Relaxed structures: V3Si on InAs(001)

The contact is strained to fit the semiconductor's face, in one or more orientations, and the learned potential PET-MAD chose the terminations. DFT then relaxed each cell, with the semiconductor's middle held.

A periodic cell with two interfaces (As49In40Si20V64), relaxed in r2SCAN:
173
Lattice="4.319 8.6379 0 -8.6379 4.319 0 -0.8041 1.9507 38.8411" pbc="T T T"
In -2.16 2.159 0.763
In -6.478 6.478 0.763
In -2.16 6.478 0.763
In 2.159 6.478 0.763
In -2.159 10.797 0.763
As -6.478 4.319 2.291
As -2.16 4.319 2.291
As -6.478 8.638 2.291
As -2.16 8.638 2.291
As 2.159 8.638 2.291
In -4.319 4.319 3.818
In 0 4.319 3.818
In -4.319 8.638 3.818
In 0 8.638 3.818
In -4.319 12.957 3.818
As 0 2.159 5.344
As -4.319 6.478 5.344
As 0 6.478 5.344
As -4.319 10.797 5.344
As 0 10.797 5.344
In 2.122 6.389 6.836
In -2.175 2.17 6.863
In -6.486 6.381 6.868
In -2.144 6.429 6.904
In -2.11 10.747 6.886
As 2.195 8.579 8.292
As -6.275 4.271 8.43
As -6.501 8.545 8.404
As -2.32 4.273 8.495
As -2.014 8.579 8.454
In -4.22 12.139 9.508
In -4.264 9.263 9.727
In -0.077 3.991 9.834
In 0.198 8.506 10.022
In -4.311 4.701 10.381
As -0.032 5.629 11.932
As -5.025 7.844 11.932
As 1.262 10.489 11.859
As -8.272 5.867 11.97
As -2.043 11.834 11.964
As 3.28 7.737 12.073
As -1.984 7.948 12.14
V -1.177 3.47 12.67
V -5.775 5.588 12.7
V 0.761 7.948 12.742
V -3.611 10.043 12.764
V 2.943 9.502 13.995
V -3.588 12.681 14.047
Si -3.522 4.663 14.086
V -1.389 6.279 14.053
V -3.524 7.327 14.082
V 0.797 5.116 14.15
Si -7.817 6.814 14.17
V -5.722 8.394 14.172
Si -1.333 9.012 14.178
V 0.774 10.578 14.173
Si -5.755 10.977 14.197
V -1.323 11.649 14.212
V -1.368 3.532 15.049
V -5.698 5.67 15.071
V 0.778 7.854 15.112
V -3.554 10 15.11
V -4.078 3.531 16.342
V -8.42 5.661 16.323
V -1.931 7.821 16.314
V -5.159 12.18 16.324
V -3.003 5.679 16.36
Si -0.325 5.681 16.37
Si -4.617 7.823 16.39
V -7.339 7.855 16.383
V -6.26 9.967 16.394
V -0.816 10.028 16.401
Si 1.882 9.987 16.36
Si -2.494 12.166 16.379
V -1.39 3.521 17.522
V -5.705 5.667 17.519
V 0.769 7.839 17.538
V -3.547 9.995 17.537
V -1.432 6.205 18.643
Si -7.873 6.727 18.64
Si -1.409 8.879 18.633
V 2.961 9.431 18.626
V 0.731 10.54 18.629
Si -5.709 11.067 18.633
V -1.354 11.586 18.644
V -3.581 12.697 18.637
Si -3.55 4.585 18.656
V 0.797 5.089 18.652
V -3.527 7.247 18.658
V -5.754 8.375 18.66
V 0.766 7.824 19.742
V -3.554 9.978 19.746
V -1.379 3.504 19.761
V -5.708 5.668 19.766
Si -0.308 5.667 20.927
Si -4.616 7.831 20.946
V -7.306 7.853 20.896
V -0.828 10.012 20.862
Si 1.86 9.987 20.883
V -5.144 12.187 20.861
Si -2.472 12.155 20.902
V -4.088 3.504 20.961
V -8.407 5.669 20.963
V -2.996 5.677 20.953
V -1.94 7.8 20.965
V -6.255 9.977 20.955
V -1.401 3.531 22.197
V -5.685 5.671 22.203
V 0.76 7.84 22.168
V -3.531 10.002 22.182
Si -7.81 6.867 23.117
Si -1.339 9.024 23.069
V 0.765 10.579 23.102
Si -5.655 11.192 23.053
V -1.345 11.645 23.13
Si -3.534 4.586 23.236
V 0.82 5.178 23.196
V -1.409 6.191 23.21
V -5.691 8.442 23.213
V 2.952 9.456 23.16
V -3.555 12.724 23.181
V -3.514 7.276 23.252
V -5.85 5.553 24.467
V 0.703 7.712 24.504
V -3.56 9.878 24.481
V -1.468 3.368 24.58
As -8.453 5.674 25.118
As -1.818 7.894 25.132
As -6.145 10.136 25.153
As 1.513 9.865 25.299
As -2.276 11.824 25.373
As -0.355 5.339 25.515
As -4.935 7.52 25.526
In -2.85 4.077 26.96
In -7.193 8.397 27.296
In -3.153 8.397 27.491
In 2.081 8.482 27.631
In -3.696 12.676 27.559
As -2.958 6.127 28.802
As 1.379 6.246 28.91
As -7.292 6.254 28.886
As 1.36 10.715 28.892
As -2.987 10.541 28.998
In -5.101 6.22 30.389
In -0.816 6.28 30.393
In -0.75 10.556 30.448
In -0.818 2.032 30.452
In -5.158 10.531 30.531
As -5.128 4.093 31.96
As -0.801 4.162 31.985
As -5.123 8.35 31.985
As -0.806 8.406 31.967
As -5.121 12.773 31.955
In -2.964 4.11 33.497
In -7.282 8.429 33.497
In -2.964 8.429 33.497
In 1.355 8.429 33.497
In -2.964 12.748 33.497
As -7.282 6.27 35.024
As -2.964 6.27 35.024
As 1.355 6.27 35.024
As -2.964 10.589 35.024
As 1.355 10.589 35.024
In -0.804 1.951 36.551
In -5.123 6.27 36.551
In -0.804 6.27 36.551
In -5.123 10.589 36.551
In -0.804 10.589 36.551
As -5.123 4.11 38.078
As -0.804 4.11 38.078
As -5.123 8.429 38.078
As -0.804 8.429 38.078
As -5.123 12.748 38.078
